Relaxed structures: Cs2TeCl4I2

One point defect at a time was put into Cs2TeCl4I2: Te vacancy; Cl-on-I antisite; Te-on-I antisite. The perfect cell has 36 atoms. Its lattice was held, and the atoms relaxed.

Cs2TeCl4I2 (I4/m), relaxed in r2SCAN:
{"group": "I4/m", "cell": {"a": 8.038, "c": 10.53}, "sites": [["Cl", "8h", 0.2243, 0.7736, 0], ["Cs", "4d", 0, 0.5, 0.25], ["I", "4e", 0, 0, 0.2797], ["Te", "2a", 0, 0, 0]]}

Cs2TeCl4I2 (I4/m), relaxed in r2SCAN+rVV10:
{"group": "I4/m", "cell": {"a": 7.919, "c": 10.259}, "sites": [["Cl", "8h", 0.2274, 0.2293, 0], ["Cs", "4d", 0, 0.5, 0.25], ["I", "4e", 0, 0, 0.2856], ["Te", "2a", 0, 0, 0]]}

A neutral Te vacancy in Cs2TeCl4I2 (I4/m), 36-atom cell, relaxed in r2SCAN:
35
Lattice="8.0382 -8.0382 0 -8.0382 -8.0382 0 0 8.0382 -10.5303" pbc="T T T"
Cl -1.818 -1.818 -10.487
Cl 1.069 -6.969 -8.916
I 3.919 -4.12 -8.557
Cs 4.002 0.046 -8.283
Cs 0.046 4.002 -8.283
Cs -0.343 -4.019 -8.012
Cs -4.019 -0.343 -8.012
I -4.193 -4.193 -7.846
I 0.022 0.022 -7.593
I -0.32 -8.358 -7.471
Cl 6.102 -1.937 -5.881
Cl 5.8 -5.82 -5.555
Te 4.075 -3.964 -5.602
Cl 2.218 -2.238 -5.555
Cl 2.352 -5.686 -5.421
Cl -2.349 -2.349 -5.124
Cl -2.214 -5.797 -4.99
Cl -5.797 -2.214 -4.99
Te -4.071 -4.071 -4.944
Cl -6.097 -6.097 -4.672
I 0.322 0.322 -3.088
I -0.027 -8.066 -2.946
I 4.196 -3.843 -2.698
Cs 4.014 -7.695 -2.524
Cs 0.344 -4.024 -2.524
Cs -0.045 -12.046 -2.249
Cs -4.007 -8.084 -2.249
I -3.917 -3.917 -1.987
Cl -1.067 -1.067 -1.645
Cl 1.799 -9.841 -0.003
Te -0.002 -8.04 -0.004
Cl -1.803 -6.239 -0.003
Cl 1.814 -6.224 -0.05
Cl 5.881 -5.886 -0.005
Cl 2.152 -2.157 -0.005

A neutral Te vacancy in Cs2TeCl4I2 (I4/m), 36-atom cell, relaxed in r2SCAN+rVV10:
35
Lattice="7.9193 -7.9193 0 -7.9193 -7.9193 0 0 7.9193 -10.2595" pbc="T T T"
Cl -1.815 -1.815 -10.208
Cl 1.09 -6.829 -8.904
I 3.89 -4.03 -8.363
Cs 3.938 0.049 -8.009
Cs 0.049 3.938 -8.009
Cs -0.268 -3.95 -7.758
Cs -3.95 -0.268 -7.758
I -4.095 -4.095 -7.743
I -0.253 -8.173 -7.398
I 0.018 0.018 -7.334
Cl 6.047 -1.872 -5.712
Cl 5.767 -5.737 -5.352
Te 4.036 -3.884 -5.41
Cl 2.182 -2.152 -5.352
Cl 2.3 -5.62 -5.294
Cl -2.296 -2.296 -4.977
Cl -2.179 -5.765 -4.92
Te -4.032 -4.033 -4.863
Cl -5.765 -2.179 -4.92
Cl -6.043 -6.043 -4.568
I -0.023 -7.942 -2.934
I 0.255 0.254 -2.888
Cs 3.945 -7.649 -2.51
Cs 0.271 -3.974 -2.51
I 4.098 -3.821 -2.529
Cs -0.046 -11.862 -2.255
Cs -3.942 -7.966 -2.255
I -3.888 -3.888 -1.908
Cl -1.09 -1.09 -1.383
Cl 1.812 -6.107 -0.059
Cl 1.794 -9.716 -0.004
Te -0.002 -7.921 -0.004
Cl -1.797 -6.125 -0.004
Cl 5.803 -5.808 -0.006
Cl 2.112 -2.116 -0.006

A neutral Cl-on-I antisite in Cs2TeCl4I2 (I4/m), 36-atom cell, relaxed in r2SCAN:
{"group": "I4", "cell": {"a": 11.368, "c": 21.061}, "sites": [["Cl", "2a", 0, 0, 0.6241], ["Cl", "8c", 0.0006, 0.7748, 0.5034], ["Cl", "8c", 0.0006, 0.2739, 0.7484], ["Cl", "8c", 0.0006, 0.2749, 0.2497], ["Cl", "8c", 0.0021, 0.7746, 0.0002], ["Cs", "8c", 0.2442, 0.7558, 0.6261], ["Cs", "8c", 0.2491, 0.2493, 0.8757], ["I", "2a", 0, 0, 0.1397], ["I", "2a", 0, 0, 0.3625], ["I", "2a", 0, 0, 0.8602], ["I", "4b", 0, 0.5, 0.1098], ["I", "4b", 0, 0.5, 0.3894], ["Te", "2a", 0, 0, 0.0006], ["Te", "2a", 0, 0, 0.5022], ["Te", "4b", 0, 0.5, 0.2491]]}

A neutral Cl-on-I antisite in Cs2TeCl4I2 (I4/m), 36-atom cell, relaxed in PBEsol:
{"group": "I4", "cell": {"a": 11.185, "c": 20.598}, "sites": [["Cl", "2a", 0, 0, 0.6257], ["Cl", "8c", 0.0013, 0.772, 0.5029], ["Cl", "8c", 0.0014, 0.2714, 0.7489], ["Cl", "8c", 0.0015, 0.2721, 0.2498], ["Cl", "8c", 0.0026, 0.7719, 0.0001], ["Cs", "8c", 0.2446, 0.2446, 0.6261], ["Cs", "8c", 0.2492, 0.2493, 0.8758], ["I", "2a", 0, 0, 0.1419], ["I", "2a", 0, 0, 0.3601], ["I", "2a", 0, 0, 0.8584], ["I", "4b", 0, 0.5, 0.1078], ["I", "4b", 0, 0.5, 0.3914], ["Te", "2a", 0, 0, 0.0006], ["Te", "2a", 0, 0, 0.5017], ["Te", "4b", 0, 0.5, 0.2493]]}

A neutral Cl-on-I antisite in Cs2TeCl4I2 (I4/m), 36-atom cell, relaxed in r2SCAN+rVV10:
{"group": "I4", "cell": {"a": 11.2, "c": 20.519}, "sites": [["Cl", "2a", 0, 0, 0.6277], ["Cl", "8c", 0.0004, 0.7719, 0.503], ["Cl", "8c", 0.0005, 0.2707, 0.7482], ["Cl", "8c", 0.0005, 0.2718, 0.2498], ["Cl", "8c", 0.0016, 0.7716, 0.0004], ["Cs", "8c", 0.2447, 0.7553, 0.626], ["Cs", "8c", 0.2492, 0.2494, 0.8756], ["I", "2a", 0, 0, 0.1428], ["I", "2a", 0, 0, 0.3598], ["I", "2a", 0, 0, 0.8573], ["I", "4b", 0, 0.5, 0.1069], ["I", "4b", 0, 0.5, 0.3924], ["Te", "2a", 0, 0, 0.0007], ["Te", "2a", 0, 0, 0.5023], ["Te", "4b", 0, 0.5, 0.2491]]}

A neutral Te-on-I antisite in Cs2TeCl4I2 (I4/m), 36-atom cell, spin-polarized, relaxed in r2SCAN:
{"group": "I4", "cell": {"a": 11.368, "c": 21.061}, "sites": [["Cl", "8c", 0.0014, 0.275, 0.2481], ["Cl", "8c", 0.0014, 0.7741, 0.5092], ["Cl", "8c", 0.0014, 0.2741, 0.7442], ["Cl", "8c", 0.0018, 0.7746, 0.9985], ["Cs", "8c", 0.2453, 0.7545, 0.3755], ["Cs", "8c", 0.2458, 0.7541, 0.1242], ["I", "2a", 0, 0, 0.1381], ["I", "2a", 0, 0, 0.361], ["I", "2a", 0, 0, 0.8582], ["I", "4b", 0, 0.5, 0.1088], ["I", "4b", 0, 0.5, 0.3882], ["Te", "2a", 0, 0, 0.5102], ["Te", "2a", 0, 0, 0.6473], ["Te", "2a", 0, 0, 0.9979], ["Te", "4b", 0, 0.5, 0.2473]]}

A neutral Te-on-I antisite in Cs2TeCl4I2 (I4/m), 36-atom cell, spin-polarized, relaxed in PBEsol:
{"group": "I4", "cell": {"a": 11.185, "c": 20.598}, "sites": [["Cl", "8c", 0.0005, 0.2708, 0.74], ["Cl", "8c", 0.0005, 0.2721, 0.2482], ["Cl", "8c", 0.0007, 0.7716, 0.5126], ["Cl", "8c", 0.0012, 0.7719, 0.9967], ["Cs", "8c", 0.2452, 0.7546, 0.3758], ["Cs", "8c", 0.2459, 0.754, 0.1241], ["I", "2a", 0, 0, 0.1383], ["I", "2a", 0, 0, 0.3651], ["I", "2a", 0, 0, 0.854], ["I", "4b", 0, 0.5, 0.1062], ["I", "4b", 0, 0.5, 0.3894], ["Te", "2a", 0, 0, 0.5156], ["Te", "2a", 0, 0, 0.6571], ["Te", "2a", 0, 0, 0.996], ["Te", "4b", 0, 0.5, 0.2464]]}

A neutral Te-on-I antisite in Cs2TeCl4I2 (I4/m), 36-atom cell, spin-polarized, relaxed in r2SCAN+rVV10:
{"group": "I4", "cell": {"a": 11.2, "c": 20.519}, "sites": [["Cl", "8c", 0.0005, 0.2709, 0.744], ["Cl", "8c", 0.0005, 0.2721, 0.2487], ["Cl", "8c", 0.0005, 0.7711, 0.5079], ["Cl", "8c", 0.0007, 0.7717, 0.9986], ["Cs", "8c", 0.246, 0.7539, 0.3755], ["Cs", "8c", 0.2461, 0.7539, 0.1241], ["I", "2a", 0, 0, 0.1413], ["I", "2a", 0, 0, 0.3581], ["I", "2a", 0, 0, 0.8552], ["I", "4b", 0, 0.5, 0.1064], ["I", "4b", 0, 0.5, 0.3916], ["Te", "2a", 0, 0, 0.5099], ["Te", "2a", 0, 0, 0.6508], ["Te", "2a", 0, 0, 0.9981], ["Te", "4b", 0, 0.5, 0.2478]]}
